Relaxed structures: NbSi2 on InGaP2(001)

The contact is strained to fit the semiconductor's face, in one or more orientations, and the learned potential PET-MAD chose the terminations. DFT then relaxed each cell, with the semiconductor's middle held.

A periodic cell with two interfaces (Ga24In24Nb34P55Si58), relaxed in r2SCAN:
195
Lattice="8.0041 0 0 0 12.0061 0 1.9772 1.9767 38.6301" pbc="T T T"
P 2.001 0 0
P 6.003 0 0
P 2.001 4.002 0
P 6.003 4.002 0
P 2.001 8.004 0
P 6.003 8.004 0
In 2.001 2.001 1.549
In 6.003 2.001 1.549
In 2.001 6.003 1.549
In 6.003 6.003 1.549
In 2.001 10.005 1.549
In 6.003 10.005 1.549
P 4.002 2.001 3.098
P 8.004 2.001 3.098
P 4.002 6.003 3.098
P 8.004 6.003 3.098
P 4.002 10.005 3.098
P 8.004 10.005 3.098
Ga 4.002 4.002 4.406
Ga 8.004 4.002 4.406
Ga 4.002 8.004 4.406
Ga 8.004 8.004 4.406
Ga 4.002 12.006 4.406
Ga 8.004 12.006 4.406
P 1.993 3.986 5.72
P 6.009 3.992 5.713
P 1.995 8.007 5.714
P 6.011 8.014 5.72
P 1.996 12.015 5.699
P 6.009 11.992 5.698
In 6.005 1.973 7.249
In 1.998 10.026 7.249
In 1.99 1.98 7.283
In 1.958 5.997 7.256
In 6.048 6 7.254
In 6.013 10.019 7.282
P 4.005 5.996 8.709
P 4.015 1.944 8.805
P 7.981 1.991 8.832
P 8.025 9.998 8.832
P 3.989 10.051 8.804
P 8.004 5.995 8.874
Ga 3.999 4.005 10.003
Ga 4.011 7.989 9.999
Ga 8.001 11.997 10.12
Ga 8.037 3.974 10.184
Ga 7.976 8.014 10.184
Ga 3.998 12 10.204
P 2.103 3.886 11.386
P 5.932 4.056 11.441
P 2.082 7.922 11.431
P 5.904 8.097 11.388
P 6.11 11.864 11.666
P 1.885 12.122 11.666
Si 5.28 2.018 12.52
Si 2.714 9.956 12.521
P 8.003 6.003 12.832
Nb 2.794 2.213 13.241
Nb 2.304 5.714 13.187
Nb 5.692 6.265 13.189
Nb 5.199 9.763 13.242
Nb 7.835 1.502 13.252
Nb 8.162 10.472 13.253
Si 3.996 11.99 14.029
Si 6.683 3.92 14.077
Si 1.305 8.056 14.071
Si 4.215 4.346 14.48
Si 3.777 7.628 14.478
Si 1.071 3.567 14.605
Si 6.919 8.406 14.607
Si 6.398 11.653 14.696
Si 1.594 12.328 14.696
Nb 5.31 2.002 15.27
Nb 2.683 9.973 15.27
Nb 7.997 5.984 15.354
Si 7.822 1.683 15.938
Si 2.828 2.262 15.943
Si 2.518 5.704 15.867
Si 5.474 6.271 15.868
Si 5.164 9.711 15.943
Si 8.176 10.29 15.938
Si 6.647 3.972 16.604
Si 1.343 8.001 16.6
Si 3.996 11.989 16.591
Nb 4.189 4.3 17.335
Nb 3.801 7.673 17.333
Nb 1.121 3.679 17.351
Nb 6.871 8.294 17.35
Nb 6.45 11.665 17.383
Nb 1.542 12.312 17.381
Si 5.326 1.986 18.076
Si 7.997 5.987 18.107
Si 2.665 9.986 18.076
Si 7.752 1.628 18.769
Si 2.9 2.339 18.772
Si 2.424 5.634 18.767
Si 5.564 6.339 18.768
Si 5.091 9.634 18.774
Si 8.243 10.344 18.77
Nb 6.671 3.983 19.396
Nb 1.32 7.99 19.395
Nb 3.995 11.989 19.406
Si 1.162 3.714 20.082
Si 4.174 4.27 20.071
Si 3.813 7.702 20.07
Si 6.83 8.258 20.082
Si 6.488 11.707 20.091
Si 1.502 12.267 20.09
Si 5.334 1.983 20.699
Si 7.995 5.988 20.709
Si 2.658 9.988 20.701
Nb 7.792 1.668 21.501
Nb 2.883 2.311 21.496
Nb 2.457 5.661 21.521
Nb 5.53 6.313 21.506
Nb 5.111 9.655 21.498
Nb 8.204 10.305 21.5
Si 6.676 3.99 22.195
Si 1.314 7.984 22.192
Si 3.997 11.989 22.186
Si 9.105 3.61 22.928
Si 4.251 4.33 22.927
Si 3.74 7.633 22.93
Si 6.891 8.356 22.929
Si 6.415 11.639 22.907
Si 1.576 12.341 22.911
Nb 5.358 1.996 23.49
Nb 7.992 5.986 23.463
Nb 2.635 9.967 23.5
Si 7.854 1.708 24.179
Si 2.88 2.225 24.177
Si 5.117 9.748 24.187
Si 8.141 10.283 24.174
Si 2.471 5.704 24.294
Si 5.528 6.257 24.296
Si 6.775 3.993 24.849
Si 9.223 8.025 24.824
Si 3.996 11.989 24.774
Nb 4.246 4.306 25.641
Nb 6.5 11.593 25.626
Nb 1.496 12.393 25.632
Nb 3.756 7.667 25.656
Nb 6.774 8.516 25.749
Nb 9.24 3.441 25.751
Si 5.414 1.946 26.112
Si 2.595 10.043 26.124
Nb 8.101 6.009 26.288
P 5.616 6.249 26.878
P 7.691 1.75 27.046
P 2.515 5.7 26.965
P 8.299 10.229 27.036
P 3.284 1.973 27.133
P 4.733 10.012 27.123
In 7.883 4.235 28.562
In 8.085 7.763 28.586
In 4.132 7.859 28.71
In 3.8 4.06 28.77
In 3.983 11.975 28.752
In 7.985 11.985 28.907
P 5.924 3.983 30.21
P 2.042 7.989 30.225
P 1.808 3.977 30.312
P 6.116 7.979 30.283
P 2.018 11.977 30.358
P 5.947 11.991 30.356
Ga 1.964 2.009 31.63
Ga 5.959 2.025 31.598
Ga 1.968 5.99 31.586
Ga 5.984 5.98 31.58
Ga 1.999 9.939 31.605
Ga 5.989 9.945 31.618
P 3.97 1.987 32.918
P 7.957 1.979 32.914
P 3.978 5.979 32.896
P 7.976 5.98 32.909
P 3.99 9.973 32.92
P 7.998 9.978 32.911
In 3.978 3.978 34.466
In 7.98 3.978 34.466
In 3.978 7.98 34.466
In 7.98 7.98 34.466
In 3.978 11.982 34.466
In 7.98 11.982 34.466
P 1.977 3.978 36.015
P 5.979 3.978 36.015
P 1.977 7.98 36.015
P 5.979 7.98 36.015
P 1.977 11.982 36.015
P 5.979 11.982 36.015
Ga 1.977 1.977 37.322
Ga 5.979 1.977 37.322
Ga 1.977 5.979 37.322
Ga 5.979 5.979 37.322
Ga 1.977 9.981 37.322
Ga 5.979 9.981 37.322

A periodic cell with two interfaces (Ga24In24Nb34P54Si55), relaxed in r2SCAN:
191
Lattice="8.0041 0 0 0 12.0061 0 1.0773 0.702 38.2458" pbc="T T T"
P 2.001 0 0
P 6.003 0 0
P 2.001 4.002 0
P 6.003 4.002 0
P 2.001 8.004 0
P 6.003 8.004 0
In 2.001 2.001 1.549
In 6.003 2.001 1.549
In 2.001 6.003 1.549
In 6.003 6.003 1.549
In 2.001 10.005 1.549
In 6.003 10.005 1.549
P 4.002 2.001 3.098
P 8.004 2.001 3.098
P 4.002 6.003 3.098
P 8.004 6.003 3.098
P 4.002 10.005 3.098
P 8.004 10.005 3.098
Ga 4.002 4.002 4.406
Ga 8.004 4.002 4.406
Ga 4.002 8.004 4.406
Ga 8.004 8.004 4.406
Ga 4.002 12.006 4.406
Ga 8.004 12.006 4.406
P 1.995 3.978 5.726
P 6.008 4.019 5.726
P 1.994 7.974 5.702
P 6.01 7.976 5.722
P 1.993 12.028 5.722
P 6.009 12.03 5.702
In 1.972 9.989 7.206
In 6.028 10.015 7.206
In 1.983 2.004 7.323
In 6.003 2.018 7.266
In 1.999 5.979 7.265
In 6.019 5.993 7.322
P 4 9.999 8.672
P 4.022 1.997 8.843
P 3.98 5.995 8.842
P 8.002 9.998 8.779
P 7.961 1.983 8.893
P 8.044 6.008 8.892
Ga 4.048 8.064 10.043
Ga 3.955 11.932 10.043
Ga 4.002 3.996 10.158
Ga 8.003 3.995 10.169
Ga 8.006 8.061 10.171
Ga 7.997 11.933 10.172
P 2.092 8.47 11.33
P 5.907 11.522 11.332
P 5.993 7.96 11.431
P 2.008 12.027 11.431
P 1.947 3.675 11.647
P 6.053 4.304 11.649
Si 2.279 7.245 13.149
Si 5.703 0.737 13.151
Nb 2.758 1.641 13.227
Nb 7.805 2.471 13.221
Si 5.093 2.979 13.239
Si 2.897 5.006 13.236
Nb 8.182 5.511 13.219
Nb 5.235 6.342 13.228
Nb 5.534 9.661 13.216
Nb 2.458 10.321 13.215
Si 7.997 9.994 14.036
Si 6.881 7.735 14.574
Si 3.883 8.257 14.622
Si 4.107 11.724 14.619
Si 1.107 12.252 14.567
Si 1.458 3.703 14.726
Si 6.528 4.28 14.729
Nb 3.992 3.993 15.366
Nb 1.317 8.035 15.387
Nb 6.674 11.95 15.388
Si 2.929 1.618 15.888
Si 7.711 2.316 15.919
Si 8.276 5.668 15.919
Si 5.056 6.363 15.888
Si 5.588 9.621 15.926
Si 2.397 10.364 15.926
Si 5.327 1.997 16.639
Si 2.657 5.985 16.642
Si 7.996 9.988 16.631
Nb 1.128 0.322 17.338
Nb 1.527 3.661 17.348
Nb 6.452 4.323 17.35
Nb 6.853 7.656 17.349
Nb 3.768 8.317 17.337
Nb 4.227 11.667 17.33
Si 3.988 3.995 18.139
Si 1.322 7.989 18.146
Si 6.67 11.999 18.144
Si 2.837 1.712 18.751
Si 7.814 2.26 18.756
Si 8.17 5.723 18.758
Si 5.148 6.273 18.78
Si 5.5 9.704 18.773
Si 2.495 10.267 18.758
Nb 5.322 1.99 19.437
Nb 8.002 9.997 19.445
Nb 2.656 5.99 19.455
Si 1.566 3.639 20.081
Si 6.401 4.343 20.08
Si 6.894 7.637 20.082
Si 3.754 8.338 20.089
Si 4.242 11.637 20.062
Si 1.081 12.358 20.065
Si 3.976 3.999 20.785
Si 1.338 7.992 20.759
Si 6.658 11.996 20.763
Nb 2.878 1.669 21.471
Nb 7.757 2.311 21.469
Nb 8.213 5.662 21.473
Nb 5.101 6.301 21.532
Nb 5.547 9.677 21.502
Nb 2.457 10.319 21.463
Si 8.012 9.993 22.228
Si 5.309 2.006 22.279
Si 2.662 5.98 22.453
Si 1.141 12.289 22.844
Si 1.506 3.647 22.887
Si 6.433 4.269 22.888
Si 6.845 7.671 22.913
Si 4.192 11.711 22.873
Si 3.863 8.282 22.969
Nb 1.368 8.048 23.515
Nb 6.654 12.008 23.621
Nb 3.94 3.992 23.677
Si 8.332 5.493 24.108
Si 2.928 1.565 24.169
Si 7.661 2.386 24.203
Si 5.673 9.605 24.228
Si 2.429 10.442 24.215
Si 4.965 6.402 24.446
Si 8.061 9.996 24.791
Si 5.3 1.994 24.865
Nb 1.025 12.383 25.518
Nb 1.511 3.456 25.562
Nb 6.376 4.31 25.555
Nb 2.396 6.206 25.573
Nb 7.176 7.553 25.566
Nb 4.289 11.658 25.55
Nb 3.864 8.633 25.792
P 1.406 8.536 26.129
P 3.885 4.31 26.322
P 6.657 12.12 26.386
P 8.272 5.396 26.65
P 2.785 0.804 27.132
P 5.923 8.655 27.288
In 7.097 2.614 27.838
In 3.24 6.85 28.242
In 3.183 10.387 28.173
In 3.186 2.864 28.497
In 7.015 10.634 28.491
In 7.103 6.729 28.608
P 5.28 2.672 29.845
P 0.983 2.764 29.76
P 1.164 10.656 29.814
P 1.23 6.77 29.936
P 5.044 6.62 30.024
P 4.998 10.737 30.003
Ga 1.098 0.733 31.103
Ga 5.072 0.732 31.244
Ga 1.075 4.704 31.176
Ga 1.108 8.742 31.247
Ga 5.111 4.607 31.26
Ga 5.103 8.718 31.256
P 3.053 0.72 32.513
P 7.115 0.703 32.499
P 3.074 4.674 32.519
P 7.11 4.706 32.541
P 7.107 8.706 32.544
P 3.1 8.71 32.555
In 3.078 2.703 34.081
In 7.08 2.703 34.081
In 3.078 6.705 34.081
In 7.08 6.705 34.081
In 3.078 10.707 34.081
In 7.08 10.707 34.081
P 1.077 2.703 35.63
P 5.079 2.703 35.63
P 1.077 6.705 35.63
P 5.079 6.705 35.63
P 1.077 10.707 35.63
P 5.079 10.707 35.63
Ga 1.077 0.702 36.938
Ga 5.079 0.702 36.938
Ga 1.077 4.704 36.938
Ga 5.079 4.704 36.938
Ga 1.077 8.706 36.938
Ga 5.079 8.706 36.938

A periodic cell with two interfaces (Ga24In24Nb41P52Si79), relaxed in r2SCAN:
220
Lattice="-8.0041 0 0 -4.002 -12.0061 0 0.0081 3.2767 41.7975" pbc="T T T"
P -10.005 -8.004 0
P -6.003 -8.004 0
P -6.003 -4.002 0
P -2.001 -4.002 0
P -6.003 0 0
P -2.001 0 0
In -10.005 -10.005 1.549
In -6.003 -10.005 1.549
In -10.005 -6.003 1.549
In -6.003 -6.003 1.549
In -6.003 -2.001 1.549
In -2.001 -2.001 1.549
P -8.004 -10.005 3.098
P -4.002 -10.005 3.098
P -8.004 -6.003 3.098
P -4.002 -6.003 3.098
P -8.004 -2.001 3.098
P -4.002 -2.001 3.098
Ga -8.004 -8.004 4.406
Ga -4.002 -8.004 4.406
Ga -8.004 -4.002 4.406
Ga -4.002 -4.002 4.406
Ga -8.004 0 4.406
Ga -4.002 0 4.406
P -10.008 -7.985 5.729
P -6 -8.037 5.713
P -6.003 -4.006 5.695
P -2.001 -4.006 5.729
P -6.006 0.027 5.713
P -1.998 -0.025 5.729
In -6.048 -6.019 7.216
In -5.958 -1.993 7.213
In -10.015 -9.98 7.28
In -5.997 -10.037 7.281
In -9.972 -5.992 7.305
In -2.034 -2.021 7.304
P -8.006 -10.013 8.796
P -4.004 -10.013 8.842
P -4.06 -5.865 8.768
P -7.945 -2.159 8.764
P -7.96 -6.056 8.869
P -4.048 -1.966 8.866
Ga -4.012 -7.776 10.041
Ga -7.996 -0.252 10.037
Ga -4.023 0.054 10.148
Ga -7.985 -8.078 10.151
Ga -7.973 -4.082 10.197
Ga -4.034 -3.939 10.197
P -10.073 -8.221 11.309
P -2.002 -4.01 11.349
P -1.935 0.191 11.303
Nb -4.003 -10.022 11.586
P -5.983 -8.078 11.607
P -6.021 0.04 11.61
P -6.004 -4.015 11.777
Nb -5.987 -6.358 13.561
Nb -6.022 -1.692 13.56
Nb -10.014 -8.777 13.705
Si -7.385 -8.781 13.661
Si -4.677 -8.759 13.697
Si -8.608 -6.454 13.742
Si -3.371 -6.382 13.728
Nb -2.002 -4.026 13.732
Si -8.636 -1.666 13.728
Si -3.4 -1.596 13.742
Si -7.332 0.71 13.697
Si -4.623 0.727 13.659
Nb -1.994 0.726 13.704
Si -7.412 -4.018 13.769
Si -4.596 -4.033 13.769
Si -8.65 -8.895 15.905
Nb -6.006 -8.834 15.903
Si -3.342 -8.784 15.892
Si -4.67 -6.473 15.877
Nb -10 -6.447 15.932
Si -7.334 -6.364 15.881
Nb -6.004 -4.027 15.933
Si -3.34 -3.951 15.95
Si -4.673 -1.689 15.881
Si -7.338 -1.579 15.876
Nb -2.008 -1.605 15.932
Si -0.662 0.733 15.891
Nb -6.002 0.782 15.901
Si -3.358 0.843 15.905
Si -8.667 -4.102 15.95
Si -9.275 -10.03 18.109
Si -6.734 -10.03 18.109
Nb -4.003 -10.03 18.099
Si -10.738 -7.632 18.124
Nb -8.005 -7.626 18.109
Si -5.281 -7.627 18.11
Si -9.275 -5.235 18.13
Si -6.729 -5.234 18.125
Nb -4.006 -5.231 18.119
Nb -8.001 -2.824 18.12
Si -5.277 -2.82 18.124
Si -2.73 -2.821 18.13
Si -6.727 -0.426 18.109
Nb -4.002 -0.427 18.108
Si -1.27 -0.42 18.123
Si -7.362 -8.888 20.313
Nb -10.006 -8.83 20.319
Si -4.648 -8.776 20.311
Si -3.359 -6.488 20.317
Si -8.647 -6.375 20.319
Nb -6.003 -6.434 20.325
Si -7.357 -4.088 20.314
Si -4.649 -3.966 20.314
Nb -2.001 -4.026 20.321
Si -3.36 -1.681 20.316
Si -8.649 -1.567 20.315
Nb -6.005 -1.622 20.324
Si -7.359 0.723 20.309
Si -4.645 0.834 20.311
Nb -2.001 0.776 20.322
Si -8.652 -8.891 22.54
Si -11.358 -8.769 22.541
Nb -6.004 -8.829 22.537
Si -4.65 -6.49 22.543
Nb -10.005 -6.433 22.536
Si -7.356 -6.371 22.545
Si -8.652 -4.092 22.537
Nb -6.004 -4.028 22.535
Si -3.355 -3.968 22.539
Si -4.649 -1.685 22.539
Si -7.361 -1.568 22.536
Nb -2.002 -1.622 22.533
Si -0.646 0.72 22.542
Nb -6.002 0.773 22.534
Si -3.353 0.839 22.543
Si -9.281 -10.028 24.734
Si -10.731 -7.63 24.731
Nb -8.001 -7.638 24.741
Si -9.273 -5.234 24.721
Si -6.718 -5.23 24.748
Nb -3.999 -5.226 24.738
Nb -8.006 -2.829 24.735
Si -5.278 -2.835 24.732
Si -2.729 -2.82 24.728
Si -6.739 -0.427 24.723
Nb -4.007 -0.421 24.745
Si -1.277 -0.421 24.734
Si -6.729 -10.019 24.753
Nb -4.002 -10.022 24.75
Si -5.282 -7.631 24.758
Nb -10.009 -8.832 26.912
Si -3.309 -6.466 26.943
Si -8.653 -6.358 26.927
Nb -9.996 -4.031 26.892
Si -4.679 -4.004 26.935
Si -3.342 -1.662 26.941
Si -8.659 -1.555 26.94
Nb -6.005 -1.612 26.901
Si -7.358 0.707 26.947
Si -4.678 0.83 26.947
Nb -2.011 0.763 26.938
Si -7.367 -8.89 26.977
Si -4.656 -8.767 26.981
Nb -6.009 -6.431 26.972
Si -7.375 -4.11 26.956
Si -3.316 -3.814 29.046
Si -4.546 -6.701 29.09
Nb -9.949 -6.421 29.136
Nb -6.007 -4.115 29.146
Si -7.385 -1.959 29.076
Si -4.714 -1.835 29.096
Nb -2.004 -1.617 29.12
Nb -6.016 0.783 29.124
Si -3.391 1.036 29.114
Si -0.629 1.066 29.13
Si -11.281 -8.845 29.243
Si -8.696 -8.816 29.22
Nb -6.03 -8.768 29.213
P -7.334 -6.428 29.242
Si -8.7 -4.026 29.278
P -3.953 -5.207 30.624
P -7.988 -0.474 30.635
P -4.009 -0.44 30.679
In -5.98 -7.129 31.782
In -6.101 -3.111 31.828
In -2.045 -2.7 31.81
In -2.023 1.829 31.826
In -9.876 -6.832 31.921
In -6.013 1.519 31.912
P -4.062 -2.755 33.405
P -8.054 -2.738 33.445
P -3.975 -6.801 33.45
P -7.886 -6.721 33.482
P -8.055 1.356 33.458
P -3.972 1.363 33.468
Ga -3.994 -4.752 34.724
Ga -8.035 -0.703 34.725
Ga -4.023 -0.724 34.713
Ga -7.97 -8.705 34.821
Ga -3.978 -8.719 34.827
Ga -7.992 -4.707 34.786
P -6.023 -0.716 36.049
P -9.977 -8.722 36.11
P -5.978 -8.727 36.123
P -10.006 -4.739 36.073
P -5.981 -4.725 36.081
P -2.025 -0.724 36.06
In -9.997 -6.728 37.633
In -5.995 -6.728 37.633
In -5.995 -2.726 37.633
In -1.993 -2.726 37.633
In -5.995 1.276 37.633
In -1.993 1.276 37.633
P -7.996 -6.728 39.182
P -3.994 -6.728 39.182
P -7.996 -2.726 39.182
P -3.994 -2.726 39.182
P -7.996 1.276 39.182
P -3.994 1.276 39.182
Ga -7.996 -8.729 40.49
Ga -3.994 -8.729 40.49
Ga -7.996 -4.727 40.49
Ga -3.994 -4.727 40.49
Ga -7.996 -0.725 40.49
Ga -3.994 -0.725 40.49
